Relaxed structures: I4/mcm SrS2(100) on I-42d CuGaS2(101)

2 cells of SrS2(100) on 3 of CuGaS2(101), with [01-1] along [1-3-1]; the film is strained by +4.2% and −3.9% in the plane and +0.6% along its normal. The learned potential PET-MAD placed the film on the substrate, for up to three pairs of terminations. DFT then relaxed up to 6 Å on each side of the interface, with the rest of the substrate held and the rest of the film rigid, and the same atoms of each slab alone.

The interface (30 Cu, 30 Ga, 108 S and 24 Sr atoms), relaxed in r2SCAN+rVV10:
192
Lattice="7.9583 5.8653 0 -7.9583 5.8653 0 0 0 56" pbc="T T F"
S -6.631 5.031 7.288
S -1.326 5.031 7.288
S 3.98 5.031 7.288
S 1.266 2.735 8.275
S -1.387 8.601 8.275
S 3.919 8.601 8.275
Ga -5.686 6.636 8.413
Ga -0.381 6.636 8.413
Ga 4.925 6.636 8.413
Ga -2.661 4.394 8.967
Ga 2.645 4.394 8.967
Ga -0.008 10.259 8.967
S -3.904 6.236 9.696
S 1.401 6.236 9.696
S 6.707 6.236 9.696
Cu 0.099 2.175 10.156
Cu -2.554 8.04 10.156
Cu 2.752 8.04 10.156
S -1.339 3.873 10.798
S 3.967 3.873 10.798
S 1.314 9.738 10.798
Cu -5.339 5.646 11.379
Cu -0.033 5.646 11.379
Cu 5.272 5.646 11.379
S 1.327 1.569 11.99
S -1.326 7.435 11.99
S 3.98 7.435 11.99
Ga -2.653 3.332 12.58
Ga 2.653 3.332 12.58
Ga 0 9.197 12.58
S -3.982 5.098 13.171
S 1.324 5.098 13.171
S 6.629 5.098 13.171
Ga 0 0.999 13.763
Ga -2.653 6.865 13.763
Ga 2.653 6.865 13.763
S -1.326 2.767 14.356
S -3.979 8.632 14.356
S 1.326 8.632 14.356
Cu -5.306 4.532 14.946
Cu 0 4.532 14.946
Cu 5.306 4.532 14.946
S -6.629 6.298 15.537
S -1.324 6.298 15.537
S 3.982 6.298 15.537
Cu -2.653 2.199 16.129
Cu 2.653 2.199 16.129
Cu 0 8.065 16.129
S -3.979 3.964 16.718
S 1.326 3.964 16.718
S -1.326 9.83 16.718
Ga -2.653 5.732 17.312
Ga 2.653 5.732 17.312
Ga 0 11.597 17.312
S -1.329 1.633 17.903
S -3.982 7.498 17.903
S 1.324 7.498 17.903
Ga 0 3.399 18.495
Ga -2.653 9.264 18.495
Ga 2.653 9.264 18.495
S -6.632 5.166 19.088
S -1.326 5.166 19.088
S 3.979 5.166 19.088
Cu -5.306 6.931 19.677
Cu 0 6.932 19.677
Cu 5.306 6.931 19.677
S 1.329 2.832 20.269
S -1.324 8.698 20.269
S 3.982 8.698 20.269
Cu -2.653 4.599 20.86
Cu 2.653 4.599 20.86
Cu 0 10.464 20.86
S -3.979 6.364 21.45
S 1.326 6.364 21.45
S 6.632 6.364 21.45
Ga 0 2.266 22.044
Ga -2.653 8.131 22.044
Ga 2.653 8.131 22.044
S -1.329 4.032 22.635
S 3.977 4.032 22.635
S 1.324 9.898 22.635
Ga -5.306 5.798 23.226
Ga 0 5.798 23.226
Ga 5.306 5.799 23.226
S 1.326 1.701 23.82
S -1.326 7.566 23.82
S 3.979 7.566 23.82
Cu -2.653 3.466 24.409
Cu 2.653 3.466 24.409
Cu 0 9.331 24.409
S 1.347 5.242 24.987
S 6.636 5.242 24.995
S -3.939 5.251 24.978
Cu 0.039 1.113 25.627
Cu -2.618 7.008 25.631
Cu 2.69 6.993 25.636
S -1.323 2.867 26.168
S -3.987 8.762 26.157
S 1.346 8.778 26.154
Ga -5.24 4.626 26.739
Ga 0.001 4.643 26.725
Ga 5.275 4.672 26.738
S -6.521 6.429 27.357
S -1.235 6.457 27.366
S 3.945 6.399 27.457
Ga -2.594 2.267 27.989
Ga 2.737 2.353 28.002
Ga 0.079 8.243 27.986
S -3.877 4.118 28.506
S 1.335 4.118 28.51
S -1.391 9.94 28.504
Cu 7.728 5.957 28.674
Cu -2.916 6.134 28.751
Cu 2.605 5.839 29.308
S 1.359 7.724 29.743
S -1.414 1.585 29.816
S -4.026 7.731 29.832
Cu -0.232 3.525 29.887
Cu 2.496 9.59 30.097
Cu 5.146 3.827 30.327
S 3.585 5.228 31.302
S -5.071 5.168 31.733
S -1.142 3.859 31.832
S -1.049 9.555 31.823
Sr 0.937 1.577 32.314
Sr 4.956 7.531 32.494
Sr -3.088 7.42 32.578
Sr 0.967 7.476 32.569
S 2.936 3.922 32.911
S 6.9 5.289 33.213
S -5.061 3.782 33.343
S -1.018 5.41 33.279
S -1.018 2.32 34.75
S 2.949 6.661 34.781
S -5.093 6.765 34.763
S -1.054 8.185 34.83
Sr 4.943 4.549 35.507
Sr 0.917 4.556 35.538
Sr -3.035 4.554 35.561
Sr 0.908 10.425 35.557
S -1.051 0.915 36.331
S 2.914 2.393 36.258
S 2.936 8.17 36.279
S -1.06 6.756 36.387
S -1.067 3.811 37.886
S -5.019 5.282 37.887
S 2.939 5.282 37.887
S -1.067 9.676 37.886
Sr 0.935 1.617 38.63
Sr -3.044 7.48 38.648
Sr 0.935 7.482 38.63
Sr 4.914 7.48 38.648
S -5.045 3.81 39.395
S 2.913 3.81 39.395
S -1.035 5.285 39.392
S 6.924 5.285 39.392
S -1.04 2.349 40.956
S -5.046 6.744 40.955
S 2.912 6.744 40.955
S -1.04 8.214 40.956
Sr -3.044 4.549 41.699
Sr 0.935 4.547 41.717
Sr 4.914 4.549 41.699
Sr 0.935 10.412 41.717
S -1.066 0.877 42.463
S 2.945 2.352 42.461
S -1.066 6.742 42.463
S 2.945 8.217 42.461
S -1.054 3.785 44.013
S -5.027 5.311 44.017
S 2.931 5.311 44.017
S -1.054 9.65 44.013
Sr 0.936 1.615 44.82
Sr -3.043 7.481 44.826
Sr 0.936 7.48 44.82
Sr 4.915 7.481 44.826
S -5.03 3.854 45.545
S 2.928 3.854 45.545
S -1.05 5.24 45.545
S 6.908 5.24 45.545
S -1.051 2.247 47.242
S -5.032 6.848 47.24
S 2.926 6.848 47.24
S -1.051 8.113 47.242
Sr -3.044 4.544 47.786
Sr 0.937 4.545 47.789
Sr 4.915 4.544 47.786
Sr 0.937 10.411 47.789
S 2.928 2.489 48.725
S -1.052 6.603 48.721
S 6.906 6.603 48.721
S 2.928 8.354 48.725

The strained slab of I4/mcm SrS2(100) alone (48 S and 24 Sr atoms), relaxed in r2SCAN+rVV10:
72
Lattice="7.9583 5.8653 0 -7.9583 5.8653 0 0 0 30.24" pbc="T T F"
S -1.052 3.669 6.583
S -5.031 5.434 6.581
S 2.927 5.434 6.581
S -1.053 9.534 6.583
Sr 0.938 1.62 7.513
Sr -3.042 7.484 7.514
Sr 0.938 7.485 7.513
Sr 4.917 7.485 7.514
S -5.032 3.907 8.057
S 2.926 3.907 8.057
S -1.051 5.199 8.056
S 6.908 5.199 8.056
S -1.051 2.306 9.743
S -5.031 6.798 9.745
S 2.927 6.798 9.744
S -1.051 8.171 9.743
Sr -3.041 4.553 10.461
Sr 0.938 4.553 10.464
Sr 4.917 4.553 10.46
Sr 0.937 10.418 10.464
S -1.053 0.858 11.279
S 2.931 2.384 11.278
S -1.053 6.723 11.279
S 2.931 8.249 11.278
S -1.064 3.817 12.832
S -5.016 5.288 12.833
S 2.942 5.288 12.833
S -1.064 9.682 12.832
Sr 0.938 1.623 13.576
Sr -3.041 7.486 13.594
Sr 0.938 7.488 13.576
Sr 4.917 7.486 13.594
S -5.042 3.816 14.341
S 2.917 3.816 14.341
S -1.032 5.29 14.338
S 6.927 5.29 14.338
S -1.037 2.355 15.902
S -5.043 6.75 15.901
S 2.915 6.75 15.901
S -1.037 8.22 15.902
Sr -3.041 4.555 16.645
Sr 4.917 4.555 16.645
Sr 0.938 4.553 16.663
Sr 0.938 10.418 16.663
S -1.063 0.883 17.409
S 2.948 2.358 17.407
S -1.063 6.748 17.409
S 2.947 8.223 17.407
S -1.051 3.791 18.959
S -5.024 5.317 18.963
S 2.934 5.317 18.963
S -1.051 9.656 18.959
Sr 0.939 1.621 19.766
Sr -3.04 7.487 19.772
Sr 0.939 7.486 19.766
Sr 4.919 7.487 19.772
S -5.027 3.86 20.491
S 2.931 3.86 20.491
S -1.047 5.245 20.491
S 6.911 5.245 20.491
S -1.048 2.253 22.188
S -5.029 6.853 22.186
S 2.929 6.853 22.186
S -1.048 8.118 22.188
Sr -3.041 4.55 22.732
Sr 0.94 4.551 22.735
Sr 4.918 4.55 22.732
Sr 0.94 10.416 22.735
S 2.931 2.495 23.671
S -1.049 6.609 23.667
S 6.909 6.609 23.667
S 2.931 8.36 23.671

The interface (30 Cu, 30 Ga, 108 S and 24 Sr atoms), relaxed in r2SCAN+rVV10:
192
Lattice="7.9583 5.8653 0 -7.9583 5.8653 0 0 0 56" pbc="T T F"
S -1.647 1.563 7.377
S -4.299 7.428 7.377
S 1.006 7.428 7.377
Cu -0.073 0.267 7.931
Cu -2.726 6.132 7.931
Cu 2.58 6.132 7.931
Cu -0.305 2.854 8.584
Cu -2.958 8.719 8.584
Cu 2.348 8.719 8.584
S -6.537 4.95 8.883
S -1.231 4.95 8.883
S 4.074 4.95 8.883
Ga -5.22 6.821 9.334
Ga 0.085 6.821 9.334
Ga 5.391 6.821 9.334
S 1.361 2.685 10.04
S -1.292 8.55 10.04
S 4.013 8.55 10.04
Ga -2.66 4.486 10.629
Ga 2.645 4.486 10.629
Ga -0.008 10.351 10.629
S -3.987 6.245 11.214
S 1.318 6.245 11.214
S 6.624 6.245 11.214
Cu 0.001 2.138 11.791
Cu -2.652 8.004 11.791
Cu 2.654 8.004 11.791
S -1.324 3.899 12.39
S 3.982 3.899 12.39
S 1.329 9.764 12.39
Cu -5.306 5.665 12.982
Cu 0 5.665 12.982
Cu 5.306 5.665 12.982
S 1.326 1.565 13.571
S -1.326 7.43 13.571
S 3.979 7.43 13.571
Ga -2.653 3.332 14.165
Ga 2.653 3.332 14.165
Ga 0 9.197 14.165
S -3.982 5.098 14.756
S 1.324 5.098 14.756
S 6.629 5.098 14.756
Ga 0 0.999 15.348
Ga -2.653 6.865 15.348
Ga 2.653 6.865 15.348
S -1.326 2.767 15.941
S -3.979 8.632 15.941
S 1.326 8.632 15.941
Cu -5.306 4.532 16.531
Cu 0 4.532 16.531
Cu 5.306 4.532 16.531
S -6.629 6.298 17.122
S -1.324 6.298 17.122
S 3.982 6.298 17.122
Cu -2.653 2.199 17.714
Cu 2.653 2.199 17.714
Cu 0 8.065 17.714
S -3.979 3.964 18.303
S 1.326 3.964 18.303
S -1.326 9.83 18.303
Ga -2.653 5.732 18.897
Ga 2.653 5.732 18.897
Ga 0 11.597 18.897
S -1.329 1.633 19.488
S -3.982 7.498 19.488
S 1.324 7.498 19.488
Ga 0 3.399 20.08
Ga -2.653 9.264 20.08
Ga 2.653 9.264 20.08
S -6.632 5.166 20.673
S -1.326 5.166 20.673
S 3.979 5.166 20.673
Cu -5.306 6.931 21.263
Cu 0 6.932 21.263
Cu 5.306 6.931 21.263
S 1.329 2.832 21.854
S -1.324 8.698 21.854
S 3.982 8.698 21.854
Cu -2.653 4.599 22.446
Cu 2.653 4.599 22.446
Cu 0 10.464 22.446
S -3.979 6.364 23.035
S 1.326 6.364 23.035
S 6.632 6.364 23.035
Ga 0 2.266 23.629
Ga -2.653 8.131 23.629
Ga 2.653 8.131 23.629
S -1.329 4.032 24.22
S 3.977 4.032 24.22
S 1.324 9.898 24.22
Ga -5.302 5.804 24.801
Ga 0.012 5.794 24.816
Ga 5.269 5.829 24.77
S 1.347 1.719 25.391
S -1.35 7.521 25.434
S 3.958 7.575 25.44
Cu -2.655 3.479 25.995
Cu 0.01 9.273 26.006
Cu 2.727 3.437 26.056
S 6.642 5.229 26.46
S -3.998 5.238 26.57
S 1.386 5.237 26.558
Cu -0.05 1.141 27.093
Cu -2.556 6.904 27.315
Cu 2.65 7.033 27.277
S -1.272 2.953 27.745
S -3.901 8.694 27.832
S 1.191 8.674 27.856
Ga -5.478 4.635 28.209
Ga 5.302 4.741 28.207
Ga 0.061 4.745 28.337
S -6.763 6.388 28.885
S 4.051 6.454 29.044
S -1.305 6.338 29.181
Ga -2.707 2.482 29.446
Ga 2.513 2.238 29.452
S -4.107 4.175 29.916
Ga -0.107 8.171 29.881
S -1.193 10.303 29.883
S 1.577 4.213 29.976
S 1.719 7.383 31.35
S -1.482 2.692 31.475
S -5.157 7.192 31.635
Sr 4.304 4.881 31.823
S -1.619 8.5 31.9
Sr 0.401 11.057 32.198
Sr 0.327 4.926 32.487
Sr -3.576 4.809 32.604
S 6.144 7.051 32.923
S 2.03 8.674 32.981
S 2.505 2.788 33.11
S -1.651 6.959 33.324
S 2.315 5.723 34.619
S -1.625 10.206 34.557
S -5.586 5.721 34.691
S -1.613 4.054 34.77
Sr -3.57 7.937 35.436
Sr 0.309 7.914 35.405
Sr 0.378 1.95 35.513
Sr 4.326 7.76 35.471
S -5.592 4.184 36.148
S 2.336 4.241 36.14
S -1.625 5.571 36.247
S 6.338 5.65 36.231
S -1.615 2.726 37.787
S -5.622 7.121 37.786
S 2.337 7.121 37.786
S -1.615 8.591 37.787
Sr -3.619 4.926 38.53
Sr 0.36 4.924 38.548
Sr 4.339 4.926 38.53
Sr 0.36 10.789 38.548
S -1.641 1.254 39.294
S 2.369 2.729 39.292
S -1.641 7.119 39.294
S 2.369 8.594 39.292
S -1.642 4.188 40.855
S -5.594 5.659 40.856
S 2.364 5.659 40.856
S -1.642 10.053 40.855
Sr 0.36 1.994 41.599
Sr -3.619 7.857 41.617
Sr 0.36 7.859 41.599
Sr 4.339 7.857 41.617
S -5.62 4.187 42.363
S 2.338 4.187 42.363
S -1.61 5.661 42.361
S 6.348 5.661 42.361
S -1.623 2.756 43.916
S -5.608 7.094 43.913
S 2.35 7.094 43.913
S -1.623 8.621 43.916
Sr -3.618 4.924 44.72
Sr 0.361 4.925 44.726
Sr 4.34 4.924 44.72
Sr 0.361 10.79 44.726
S -1.626 1.298 45.445
S 2.354 2.684 45.444
S -1.626 7.163 45.445
S 2.354 8.549 45.444
S -1.628 4.292 47.14
S -5.605 5.557 47.142
S 2.353 5.557 47.142
S -1.628 10.157 47.14
Sr 0.36 1.989 47.686
Sr -3.617 7.855 47.689
Sr 0.36 7.854 47.686
Sr 4.341 7.855 47.689
S 2.352 4.047 48.62
S -1.626 5.798 48.624
S 6.332 5.798 48.624
S 2.352 9.912 48.62
